Relaxed structures from a DFT study of B substituting for Si at the coincidence interface of Si-terminated CoSi2(111) with Si-terminated 3C-SiC(111)

They can include metastable forms and reference structures, such as a clean host or a free molecule. Learned potentials proposed many of the starting structures, and made any amorphous part.

A slab (BC52Co36Si123, net moment 1 μB), relaxed in r2SCAN with the first 53 atoms held:
212
Lattice="11.2757 0 0 -5.6379 9.765 0 0 0 33.52" pbc="T T F"
Si 0.004 0 13.895
Si 6.061 1.487 14.012
Si 0.769 2.977 14.017
Si 3.901 3.776 14.012
Si 6.963 4.503 14.012
Si -1.332 5.278 14.03
Si 1.738 5.97 14.03
Si -3.438 7.615 14.017
Si -0.395 8.283 14.03
Si 2.681 8.939 14.017
Si 2.999 0.852 14.07
Si 9.044 2.168 14.07
Si 4.882 6.745 14.07
C 9.593 0.386 14.632
C 1.181 1.268 14.632
C -0.994 3.494 14.591
C 2.13 4.197 14.561
C -3.062 5.826 14.561
C 3.115 7.154 14.591
C 6.151 8.112 14.632
C -2.11 8.883 14.591
C 0.944 9.508 14.561
C 4.352 2.074 14.696
C 7.309 2.729 14.696
C 5.264 4.963 14.696
C 0.004 6.51 14.671
Si 5.642 3.255 16.244
Si 0.004 0 16.348
Si -1.45 3.329 16.417
Si 2.08 3.745 16.365
Si -3.429 6.095 16.365
Si 3.485 6.842 16.417
Si -2.024 9.36 16.417
Si 1.361 9.69 16.365
Si 0.004 6.51 16.596
Co 0.56 2.131 16.913
Co 3.724 2.077 16.869
Co 7.621 2.183 16.869
Co 5.58 5.505 16.869
Co -4.067 8.218 16.913
Co 3.518 9.182 16.913
Co -1.726 5.23 17.536
Co 1.977 5.653 17.536
Co -0.24 8.648 17.536
Si 2.005 0.775 17.835
Si 9.608 1.346 17.835
Si 5.312 7.645 17.835
Si 5.624 1.184 17.851
Si 0.259 4.25 17.872
Si 3.857 4.306 17.851
Si 7.444 4.276 17.851
Si -2.081 7.419 17.872
Si 1.834 7.861 17.872
Si -0.001 -0.001 6.504
Si 3.037 0.752 6.504
Si 6.074 1.502 6.512
Si 9.109 2.252 6.503
Si 0.878 3.01 6.504
Si 3.914 3.759 6.513
Si 6.946 4.509 6.514
Si -1.298 5.26 6.5
Si 1.74 6.007 6.501
Si 4.776 6.758 6.506
Si -3.462 7.508 6.505
Si -0.429 8.264 6.5
Si 2.599 9.009 6.505
C 9.538 0.496 7.092
C 1.3 1.254 7.092
C 4.338 2.002 7.103
C 7.377 2.755 7.103
C -0.861 3.506 7.087
C 2.179 4.26 7.102
C 5.213 5.01 7.108
C -3.026 5.757 7.105
C 0.006 6.51 7.09
C 3.041 7.257 7.092
C 6.08 8.011 7.093
C -2.161 8.764 7.091
C 0.868 9.514 7.103
Si 9.538 0.494 8.994
Si 1.3 1.259 8.994
Si 4.335 2.005 9.007
Si 7.377 2.75 9.007
Si -0.864 3.506 8.991
Si 2.173 4.265 9.006
Si 5.214 5.011 9.01
Si -3.023 5.756 9.007
Si 0.005 6.51 8.994
Si 3.04 7.258 8.994
Si 6.084 8.012 8.995
Si -2.161 8.765 8.994
Si 0.865 9.511 9.006
C 4.766 0.251 9.623
C 7.803 0.992 9.617
C -0.443 1.754 9.595
C 2.599 2.514 9.617
C 5.641 3.255 9.615
C 8.682 3.998 9.622
C 0.434 4.76 9.608
C 3.478 5.516 9.624
C 6.522 6.261 9.618
C -1.725 7.013 9.61
C 1.305 7.757 9.61
C 4.345 8.502 9.597
C -3.891 9.274 9.597
Si 4.756 0.255 11.525
Si 7.801 0.972 11.515
Si -0.453 1.754 11.487
Si 2.584 2.526 11.515
Si 5.642 3.255 11.508
Si 8.683 3.988 11.525
Si 0.425 4.761 11.507
Si 3.486 5.523 11.525
Si 6.54 6.268 11.516
Si -1.722 7.02 11.508
Si 1.308 7.75 11.508
Si 4.352 8.493 11.488
Si -3.887 9.284 11.487
C 0.004 0 12.04
C 3.018 0.794 12.146
C 6.059 1.5 12.123
C 9.085 2.214 12.146
C 0.829 3.007 12.113
C 3.913 3.772 12.123
C 6.954 4.494 12.123
C -1.302 5.266 12.13
C 1.734 6.001 12.131
C 4.822 6.758 12.146
C -3.442 7.547 12.114
C -0.421 8.263 12.131
C 2.625 8.977 12.113
Si 0.154 2.156 19.315
Si 3.754 2.152 19.296
Si 7.549 2.192 19.296
Si 5.617 5.454 19.297
Si -3.851 8.572 19.314
Si 3.707 8.832 19.341
Si 1.867 5.393 19.683
Si -1.929 5.483 19.677
Si 0.053 8.734 19.682
Co 1.936 0.98 20.076
Co 5.68 1.161 20.122
Co 9.471 1.22 20.101
Co -0.044 4.321 20.149
Co 3.776 4.302 20.112
Co 7.459 4.361 20.128
Co 5.529 7.607 20.101
Co 1.913 7.599 20.187
Co -1.892 7.669 20.157
Si 0 0.012 20.907
Si 7.59 0.087 20.935
Si 1.902 3.175 20.919
Si 7.435 6.552 20.938
Si 3.806 0.068 20.977
Si 5.628 3.275 20.956
Si 9.342 3.291 20.995
Si -0.006 6.527 21.007
Si 3.769 6.474 20.981
Si 1.893 1.078 22.425
Si 7.492 4.358 22.445
Si 5.651 1.119 22.46
Si 9.416 1.166 22.464
Si 0.013 4.334 22.453
Si 3.768 4.345 22.455
Si -1.889 7.641 22.462
Si 1.864 7.599 22.516
Si 5.641 7.608 22.467
Co 0 0.022 23.203
Co 3.779 0.029 23.24
Co 7.542 0.025 23.207
Co 1.884 3.253 23.196
Co 5.641 3.276 23.24
Co 3.758 6.517 23.242
Co -1.888 3.43 23.306
B -1.898 5.463 23.314
Co -3.664 6.479 23.26
Co -0.121 6.455 23.298
Si 0.007 2.183 24
Si 3.764 2.19 24.03
Si 7.518 2.183 24.012
Si 1.889 5.425 24.016
Si 5.628 5.444 24.013
Si -3.755 8.719 23.997
Si 0.021 8.711 24.017
Si 3.769 8.694 24.025
Co -1.865 5.449 25.291
Si 0.02 0.027 25.518
Si 3.772 0.038 25.53
Si 7.522 0.029 25.523
Si 1.903 3.262 25.509
Si 5.632 3.269 25.54
Si 3.767 6.517 25.538
Si 7.442 6.583 25.538
Si 9.407 3.181 25.559
Si 0.098 6.581 25.559
Co -0.002 2.188 26.301
Co 3.766 2.195 26.328
Co 7.539 2.19 26.312
Co 1.883 5.449 26.318
Co 5.66 5.458 26.311
Co -3.756 8.691 26.296
Co 0.027 8.692 26.319
Co 3.772 8.703 26.309
Si 7.559 4.381 26.741
Si -1.869 7.593 26.744
Si -0.008 4.369 26.751
Si 1.887 1.103 26.974
Si 5.646 1.104 26.986
Si 9.409 1.07 26.971
Si 3.769 4.365 26.987
Si 1.927 7.629 26.981
Si 5.619 7.636 26.966

A slab (BC52Co36Si123, net moment 1 μB), relaxed in r2SCAN with the first 53 atoms held:
212
Lattice="11.2757 0 0 -5.6379 9.765 0 0 0 33.52" pbc="T T F"
Si 0.004 0 13.895
Si 6.061 1.487 14.012
Si 0.769 2.977 14.017
Si 3.901 3.776 14.012
Si 6.963 4.503 14.012
Si -1.332 5.278 14.03
Si 1.738 5.97 14.03
Si -3.438 7.615 14.017
Si -0.395 8.283 14.03
Si 2.681 8.939 14.017
Si 2.999 0.852 14.07
Si 9.044 2.168 14.07
Si 4.882 6.745 14.07
C 9.593 0.386 14.632
C 1.181 1.268 14.632
C -0.994 3.494 14.591
C 2.13 4.197 14.561
C -3.062 5.826 14.561
C 3.115 7.154 14.591
C 6.151 8.112 14.632
C -2.11 8.883 14.591
C 0.944 9.508 14.561
C 4.352 2.074 14.696
C 7.309 2.729 14.696
C 5.264 4.963 14.696
C 0.004 6.51 14.671
Si 5.642 3.255 16.244
Si 0.004 0 16.348
Si -1.45 3.329 16.417
Si 2.08 3.745 16.365
Si -3.429 6.095 16.365
Si 3.485 6.842 16.417
Si -2.024 9.36 16.417
Si 1.361 9.69 16.365
Si 0.004 6.51 16.596
Co 0.56 2.131 16.913
Co 3.724 2.077 16.869
Co 7.621 2.183 16.869
Co 5.58 5.505 16.869
Co -4.067 8.218 16.913
Co 3.518 9.182 16.913
Co -1.726 5.23 17.536
Co 1.977 5.653 17.536
Co -0.24 8.648 17.536
Si 2.005 0.775 17.835
Si 9.608 1.346 17.835
Si 5.312 7.645 17.835
Si 5.624 1.184 17.851
Si 0.259 4.25 17.872
Si 3.857 4.306 17.851
Si 7.444 4.276 17.851
Si -2.081 7.419 17.872
Si 1.834 7.861 17.872
Si 3.037 0.752 6.504
Si 6.074 1.502 6.512
Si 9.109 2.252 6.503
Si 0.878 3.01 6.504
Si 3.914 3.759 6.513
Si 6.946 4.509 6.514
Si -1.298 5.26 6.5
Si 1.74 6.007 6.501
Si 4.777 6.758 6.506
Si -3.462 7.508 6.505
Si -0.429 8.264 6.5
Si 2.599 9.009 6.505
Si -5.638 9.764 6.504
C 9.538 0.496 7.092
C 1.301 1.254 7.091
C 4.338 2.002 7.103
C 7.377 2.754 7.103
C -0.861 3.506 7.087
C 2.179 4.26 7.102
C 5.214 5.01 7.108
C -3.026 5.757 7.104
C 0.006 6.51 7.09
C 3.041 7.257 7.092
C 6.081 8.011 7.093
C -2.161 8.764 7.091
C 0.868 9.514 7.103
Si 9.538 0.494 8.994
Si 1.3 1.259 8.994
Si 4.335 2.005 9.007
Si 7.377 2.75 9.007
Si -0.864 3.506 8.991
Si 2.174 4.265 9.006
Si 5.214 5.011 9.01
Si -3.023 5.756 9.007
Si 0.005 6.51 8.994
Si 3.04 7.258 8.994
Si 6.084 8.012 8.995
Si -2.161 8.765 8.994
Si 0.865 9.51 9.006
C 4.766 0.251 9.623
C 7.804 0.992 9.617
C -0.443 1.754 9.595
C 2.599 2.514 9.616
C 5.641 3.255 9.615
C 8.682 3.998 9.622
C 0.434 4.76 9.608
C 3.479 5.516 9.624
C 6.522 6.261 9.618
C -1.725 7.013 9.61
C 1.305 7.757 9.61
C 4.345 8.502 9.597
C -3.891 9.274 9.596
Si 4.756 0.255 11.525
Si 7.801 0.972 11.515
Si -0.453 1.754 11.487
Si 2.584 2.526 11.515
Si 5.642 3.255 11.508
Si 8.683 3.988 11.525
Si 0.425 4.761 11.507
Si 3.487 5.523 11.525
Si 6.54 6.268 11.516
Si -1.722 7.02 11.508
Si 1.308 7.75 11.508
Si 4.352 8.493 11.488
Si -3.887 9.284 11.487
C 0.004 0 12.04
C 3.018 0.794 12.146
C 6.059 1.5 12.123
C 9.085 2.214 12.145
C 0.829 3.007 12.113
C 3.913 3.772 12.123
C 6.954 4.494 12.123
C -1.302 5.266 12.13
C 1.734 6.001 12.13
C 4.822 6.758 12.146
C -3.442 7.547 12.114
C -0.42 8.264 12.131
C 2.625 8.977 12.113
Si 0.166 2.133 19.314
Si 3.759 2.138 19.306
Si 7.552 2.184 19.306
Si 5.614 5.445 19.306
Si -3.868 8.559 19.315
Si 3.713 8.838 19.316
Si 1.871 5.355 19.679
Si -1.935 5.47 19.679
Si 0.068 8.71 19.68
Co 1.949 0.963 20.095
Co 5.686 1.138 20.135
Co 9.474 1.204 20.096
Co -0.05 4.286 20.134
Co 3.783 4.278 20.134
Co 7.454 4.353 20.136
Co 1.953 7.578 20.134
Co 5.503 7.601 20.095
Co -1.897 7.668 20.134
Si 0.004 0.001 20.924
Si 0.002 6.51 20.947
Si 3.817 0.047 21.014
Si 7.595 0.059 20.952
Si 1.894 3.162 20.952
Si 5.64 3.257 20.974
Si 9.332 3.281 21.015
Si 3.773 6.442 21.012
Si 7.433 6.547 20.952
Si 1.9 1.062 22.461
Si 5.656 1.089 22.491
Si 9.414 1.112 22.463
Si -0.005 4.322 22.453
Si 3.758 4.329 22.491
Si 7.512 4.351 22.492
Si -1.888 7.613 22.453
Si 1.903 7.598 22.453
Si 5.612 7.594 22.462
Co 0.005 0 23.218
Co 1.869 3.252 23.242
Co 5.642 3.257 23.249
Co -3.751 6.526 23.243
Co 0.003 6.511 23.163
Co 1.895 9.755 23.243
Co -1.883 3.283 23.287
Co 3.742 6.491 23.286
Co -1.847 9.759 23.287
Si 3.762 2.174 24.045
Si 7.52 2.17 24.045
Si 5.643 5.427 24.044
Si -0.005 2.165 24.054
Si -1.812 5.479 24.058
Si 1.805 5.455 24.058
Si 0.018 8.599 24.059
Si -3.753 8.692 24.055
Si 3.773 8.675 24.053
B 0.005 6.511 25.132
Si 0.004 0.001 25.524
Si 5.642 3.256 25.544
Si -1.853 3.311 25.579
Si 1.857 3.307 25.559
Si -3.699 6.508 25.56
Si 3.701 6.504 25.578
Si -1.838 9.719 25.579
Si 1.853 9.719 25.56
Co 3.773 2.184 26.318
Co 7.505 2.176 26.319
Co 5.644 5.411 26.317
Co -1.537 5.626 26.314
Co 1.538 5.621 26.315
Co 0.007 8.287 26.315
Co 0.004 2.146 26.351
Co -3.777 8.694 26.353
Co 3.784 8.695 26.351
Si 5.644 0.913 26.974
Si 1.889 1.089 26.962
Si 9.395 1.089 26.96
Si 3.609 4.427 26.973
Si 7.669 4.431 26.974
Si 5.642 7.591 26.961
Si 0.003 4.178 27.133
Si -2.017 7.678 27.133
Si 2.025 7.678 27.132

A slab (BC52Co36Si123, net moment 1 μB), relaxed in r2SCAN with the first 53 atoms held:
212
Lattice="11.2757 0 0 -5.6379 9.765 0 0 0 33.52" pbc="T T F"
Si 0.004 0 13.895
Si 6.061 1.487 14.012
Si 0.769 2.977 14.017
Si 3.901 3.776 14.012
Si 6.963 4.503 14.012
Si -1.332 5.278 14.03
Si 1.738 5.97 14.03
Si -3.438 7.615 14.017
Si -0.395 8.283 14.03
Si 2.681 8.939 14.017
Si 2.999 0.852 14.07
Si 9.044 2.168 14.07
Si 4.882 6.745 14.07
C 9.593 0.386 14.632
C 1.181 1.268 14.632
C -0.994 3.494 14.591
C 2.13 4.197 14.561
C -3.062 5.826 14.561
C 3.115 7.154 14.591
C 6.151 8.112 14.632
C -2.11 8.883 14.591
C 0.944 9.508 14.561
C 4.352 2.074 14.696
C 7.309 2.729 14.696
C 5.264 4.963 14.696
C 0.004 6.51 14.671
Si 5.642 3.255 16.244
Si 0.004 0 16.348
Si -1.45 3.329 16.417
Si 2.08 3.745 16.365
Si -3.429 6.095 16.365
Si 3.485 6.842 16.417
Si -2.024 9.36 16.417
Si 1.361 9.69 16.365
Si 0.004 6.51 16.596
Co 0.56 2.131 16.913
Co 3.724 2.077 16.869
Co 7.621 2.183 16.869
Co 5.58 5.505 16.869
Co -4.067 8.218 16.913
Co 3.518 9.182 16.913
Co -1.726 5.23 17.536
Co 1.977 5.653 17.536
Co -0.24 8.648 17.536
Si 2.005 0.775 17.835
Si 9.608 1.346 17.835
Si 5.312 7.645 17.835
Si 5.624 1.184 17.851
Si 0.259 4.25 17.872
Si 3.857 4.306 17.851
Si 7.444 4.276 17.851
Si -2.081 7.419 17.872
Si 1.834 7.861 17.872
Si 3.037 0.752 6.504
Si 6.074 1.502 6.512
Si 9.109 2.252 6.503
Si 0.878 3.01 6.503
Si 3.914 3.759 6.513
Si 6.946 4.509 6.514
Si -1.298 5.26 6.5
Si 1.74 6.007 6.501
Si 4.777 6.758 6.506
Si -3.462 7.508 6.505
Si -0.429 8.263 6.5
Si 2.599 9.009 6.505
Si -5.638 9.764 6.504
C 9.538 0.496 7.092
C 1.301 1.254 7.091
C 4.338 2.002 7.103
C 7.377 2.754 7.103
C -0.861 3.506 7.087
C 2.179 4.26 7.102
C 5.214 5.01 7.108
C -3.026 5.757 7.105
C 0.007 6.51 7.09
C 3.041 7.257 7.092
C 6.081 8.011 7.093
C -2.161 8.764 7.091
C 0.868 9.514 7.103
Si 9.538 0.494 8.994
Si 1.3 1.259 8.994
Si 4.335 2.005 9.007
Si 7.377 2.75 9.007
Si -0.864 3.506 8.991
Si 2.174 4.264 9.006
Si 5.214 5.011 9.01
Si -3.023 5.756 9.007
Si 0.005 6.51 8.994
Si 3.04 7.258 8.994
Si 6.084 8.012 8.995
Si -2.161 8.765 8.994
Si 0.865 9.51 9.006
C 4.766 0.251 9.623
C 7.804 0.992 9.617
C -0.443 1.754 9.595
C 2.599 2.514 9.616
C 5.641 3.255 9.615
C 8.682 3.998 9.622
C 0.434 4.76 9.608
C 3.479 5.516 9.624
C 6.522 6.261 9.618
C -1.725 7.013 9.61
C 1.305 7.757 9.61
C 4.345 8.502 9.597
C -3.891 9.274 9.596
Si 4.756 0.255 11.525
Si 7.801 0.972 11.515
Si -0.453 1.754 11.487
Si 2.584 2.526 11.515
Si 5.642 3.255 11.508
Si 8.683 3.988 11.525
Si 0.426 4.761 11.507
Si 3.487 5.522 11.525
Si 6.54 6.268 11.516
Si -1.722 7.02 11.508
Si 1.308 7.75 11.508
Si 4.352 8.493 11.488
Si -3.887 9.284 11.487
C 0.004 0 12.04
C 3.018 0.794 12.146
C 6.059 1.5 12.123
C 9.085 2.214 12.146
C 0.829 3.007 12.113
C 3.913 3.772 12.123
C 6.954 4.494 12.123
C -1.302 5.266 12.13
C 1.734 6.001 12.13
C 4.822 6.758 12.146
C -3.442 7.547 12.114
C -0.42 8.263 12.131
C 2.625 8.977 12.113
Si 0.152 2.147 19.321
Si 3.761 2.137 19.3
Si 7.56 2.182 19.303
Si 5.62 5.444 19.304
Si -3.849 8.554 19.322
Si 3.713 8.832 19.314
Si -1.918 5.431 19.688
Si 1.887 5.355 19.685
Si 0.081 8.691 19.68
Co 1.932 0.968 20.07
Co 5.697 1.13 20.109
Co 9.476 1.191 20.097
Co 3.799 4.269 20.136
Co 7.452 4.346 20.139
Co -1.872 7.623 20.129
Co 5.509 7.603 20.091
Co -0.021 4.293 20.174
Co 1.959 7.574 20.159
Si 3.812 0.032 20.909
Si 1.909 3.157 20.95
Si 7.439 6.535 20.949
Si -5.633 9.762 20.93
Si 7.599 0.056 20.953
Si 5.648 3.243 20.992
Si 9.343 3.27 21.007
Si 3.785 6.431 21.004
Si 0.018 6.5 21.015
Si 1.884 1.055 22.409
Si 5.662 1.09 22.437
Si -1.877 7.584 22.447
Si 9.426 1.093 22.464
Si 0.007 4.325 22.511
Si 3.773 4.308 22.49
Si 7.503 4.34 22.495
Si 1.897 7.593 22.501
Si 5.626 7.602 22.455
Co -1.862 9.762 23.139
Co 7.527 0 23.244
Co 1.891 3.212 23.243
Co -3.756 6.534 23.241
Co -5.612 9.76 23.248
Co 5.638 3.228 23.289
Co 9.391 3.259 23.264
Co 0.002 6.519 23.275
Co 3.767 6.485 23.256
Si 3.764 2.084 24.036
Si 5.646 5.422 24.045
Si -3.681 8.718 24.028
Si -0.046 8.711 24.035
Si 3.772 8.664 24.033
Si -0.004 2.166 24.062
Si 7.533 2.162 24.075
Si -1.878 5.427 24.075
Si 1.884 5.406 24.052
B -1.866 9.746 25.109
Si 3.762 6.5 25.55
Si 1.926 3.189 25.562
Si 5.604 3.192 25.593
Si -1.873 3.252 25.553
Si -3.728 6.564 25.56
Si -0.017 6.561 25.573
Si -5.567 9.751 25.562
Si 1.829 9.751 25.562
Co 3.768 1.72 26.285
Co 1.89 5.41 26.321
Co 5.644 5.418 26.312
Co 3.769 8.67 26.301
Co -3.385 8.887 26.281
Co -0.362 8.894 26.287
Co -0.007 2.171 26.361
Co 7.539 2.17 26.372
Co -1.878 5.405 26.378
Si 9.406 1.074 26.964
Si 3.761 4.191 26.969
Si 0.004 4.335 26.975
Si 7.523 4.336 26.974
Si 1.768 7.657 26.971
Si 5.77 7.66 26.958
Si 5.787 1.148 27.149
Si 1.749 1.155 27.133
Si -1.872 7.437 27.138

A slab (BC52Co36Si123, net moment 1 μB), relaxed in r2SCAN with the first 53 atoms held:
212
Lattice="11.2757 0 0 -5.6379 9.765 0 0 0 33.52" pbc="T T F"
Si 0.004 0 13.895
Si 6.061 1.487 14.012
Si 0.769 2.977 14.017
Si 3.901 3.776 14.012
Si 6.963 4.503 14.012
Si -1.332 5.278 14.03
Si 1.738 5.97 14.03
Si -3.438 7.615 14.017
Si -0.395 8.283 14.03
Si 2.681 8.939 14.017
Si 2.999 0.852 14.07
Si 9.044 2.168 14.07
Si 4.882 6.745 14.07
C 9.593 0.386 14.632
C 1.181 1.268 14.632
C -0.994 3.494 14.591
C 2.13 4.197 14.561
C -3.062 5.826 14.561
C 3.115 7.154 14.591
C 6.151 8.112 14.632
C -2.11 8.883 14.591
C 0.944 9.508 14.561
C 4.352 2.074 14.696
C 7.309 2.729 14.696
C 5.264 4.963 14.696
C 0.004 6.51 14.671
Si 5.642 3.255 16.244
Si 0.004 0 16.348
Si -1.45 3.329 16.417
Si 2.08 3.745 16.365
Si -3.429 6.095 16.365
Si 3.485 6.842 16.417
Si -2.024 9.36 16.417
Si 1.361 9.69 16.365
Si 0.004 6.51 16.596
Co 0.56 2.131 16.913
Co 3.724 2.077 16.869
Co 7.621 2.183 16.869
Co 5.58 5.505 16.869
Co -4.067 8.218 16.913
Co 3.518 9.182 16.913
Co -1.726 5.23 17.536
Co 1.977 5.653 17.536
Co -0.24 8.648 17.536
Si 2.005 0.775 17.835
Si 9.608 1.346 17.835
Si 5.312 7.645 17.835
Si 5.624 1.184 17.851
Si 0.259 4.25 17.872
Si 3.857 4.306 17.851
Si 7.444 4.276 17.851
Si -2.081 7.419 17.872
Si 1.834 7.861 17.872
Si 3.037 0.752 6.504
Si 6.074 1.502 6.512
Si 9.109 2.252 6.503
Si 0.878 3.01 6.504
Si 3.914 3.759 6.513
Si 6.946 4.509 6.514
Si -1.298 5.26 6.5
Si 1.74 6.007 6.501
Si 4.777 6.758 6.506
Si -3.462 7.508 6.505
Si -0.429 8.263 6.5
Si 2.599 9.009 6.505
Si -5.638 9.764 6.504
C 9.538 0.496 7.092
C 1.301 1.254 7.091
C 4.338 2.002 7.103
C 7.377 2.754 7.103
C -0.861 3.506 7.087
C 2.179 4.26 7.102
C 5.214 5.01 7.108
C -3.026 5.757 7.105
C 0.006 6.51 7.09
C 3.041 7.257 7.092
C 6.081 8.011 7.093
C -2.161 8.764 7.091
C 0.868 9.514 7.103
Si 9.538 0.494 8.994
Si 1.3 1.259 8.994
Si 4.335 2.005 9.007
Si 7.377 2.75 9.007
Si -0.864 3.506 8.991
Si 2.174 4.264 9.006
Si 5.214 5.011 9.01
Si -3.023 5.756 9.007
Si 0.005 6.51 8.994
Si 3.04 7.258 8.995
Si 6.084 8.012 8.995
Si -2.161 8.765 8.994
Si 0.865 9.51 9.006
C 4.766 0.251 9.623
C 7.804 0.992 9.617
C -0.443 1.754 9.595
C 2.599 2.514 9.616
C 5.641 3.255 9.615
C 8.682 3.998 9.622
C 0.434 4.76 9.608
C 3.479 5.516 9.624
C 6.522 6.261 9.618
C -1.725 7.013 9.61
C 1.305 7.757 9.61
C 4.345 8.502 9.597
C -3.891 9.274 9.596
Si 4.756 0.255 11.525
Si 7.801 0.972 11.515
Si -0.454 1.753 11.487
Si 2.584 2.526 11.515
Si 5.642 3.255 11.508
Si 8.683 3.988 11.525
Si 0.425 4.761 11.507
Si 3.487 5.522 11.525
Si 6.54 6.268 11.516
Si -1.722 7.02 11.508
Si 1.308 7.75 11.508
Si 4.352 8.493 11.488
Si -3.887 9.284 11.487
C 0.004 0 12.04
C 3.018 0.794 12.146
C 6.059 1.5 12.123
C 9.085 2.214 12.145
C 0.829 3.007 12.113
C 3.913 3.772 12.123
C 6.954 4.494 12.123
C -1.302 5.266 12.13
C 1.734 6.001 12.13
C 4.822 6.758 12.146
C -3.442 7.547 12.114
C -0.421 8.264 12.131
C 2.624 8.977 12.113
Si 0.151 2.139 19.305
Si 3.749 2.144 19.297
Si 7.541 2.188 19.306
Si 5.608 5.456 19.304
Si -3.876 8.551 19.31
Si 3.696 8.842 19.318
Si 1.84 5.391 19.683
Si -1.966 5.48 19.682
Si 0.039 8.722 19.688
Co 1.935 0.951 20.068
Co 5.669 1.155 20.139
Co 9.47 1.212 20.092
Co -0.079 4.312 20.124
Co 3.763 4.304 20.104
Co 7.432 4.349 20.146
Co 5.485 7.612 20.095
Co 1.921 7.601 20.165
Co -1.91 7.665 20.17
Si 11.269 0.006 20.933
Si 7.581 0.082 20.942
Si 1.88 3.162 20.863
Si 3.802 0.054 21.016
Si 5.611 3.271 20.991
Si 9.314 3.288 21.015
Si -0.021 6.524 21.015
Si 3.752 6.463 21.01
Si 7.407 6.55 20.953
Si 1.872 1.057 22.404
Si -0.037 4.345 22.445
Si 3.748 4.341 22.441
Si 5.628 1.118 22.493
Si 9.411 1.122 22.456
Si 7.481 4.351 22.501
Si -1.897 7.626 22.512
Si 1.876 7.601 22.503
Si 5.587 7.619 22.463
Co 1.851 3.24 23.1
Co 7.525 0.021 23.214
Co 7.485 6.54 23.227
Co -0.006 0.028 23.251
Co 3.753 0.037 23.289
Co -1.892 3.279 23.288
Co 5.595 3.273 23.291
Co -0.006 6.505 23.276
Co 3.729 6.488 23.286
Si 0.04 2.219 24.03
Si 3.666 2.222 24.04
Si 7.502 2.181 24.044
Si 1.855 5.337 24.036
Si 3.746 8.687 24.034
Si 5.626 5.447 24.079
Si -1.906 5.455 24.078
Si -3.769 8.7 24.066
Si 0.006 8.694 24.052
B 1.854 3.267 25.085
Si 7.505 0.018 25.526
Si 7.496 6.533 25.537
Si 0.009 0.079 25.563
Si 3.718 0.085 25.583
Si -1.835 3.269 25.582
Si 5.547 3.264 25.596
Si 0.024 6.473 25.574
Si 3.699 6.47 25.58
Co 7.494 2.182 26.312
Co 0.358 2.409 26.28
Co 3.345 2.427 26.286
Co 1.862 4.976 26.286
Co -0.006 8.703 26.323
Co 3.74 8.7 26.304
Co -1.919 5.459 26.383
Co 5.639 5.452 26.378
Co -3.776 8.685 26.367
Si 5.507 1.166 26.975
Si 9.499 1.171 26.958
Si 7.502 4.352 26.975
Si 1.863 7.468 26.976
Si -1.889 7.622 26.974
Si 5.619 7.619 26.965
Si 1.858 0.949 27.138
Si -0.159 4.439 27.151
Si 3.877 4.446 27.165
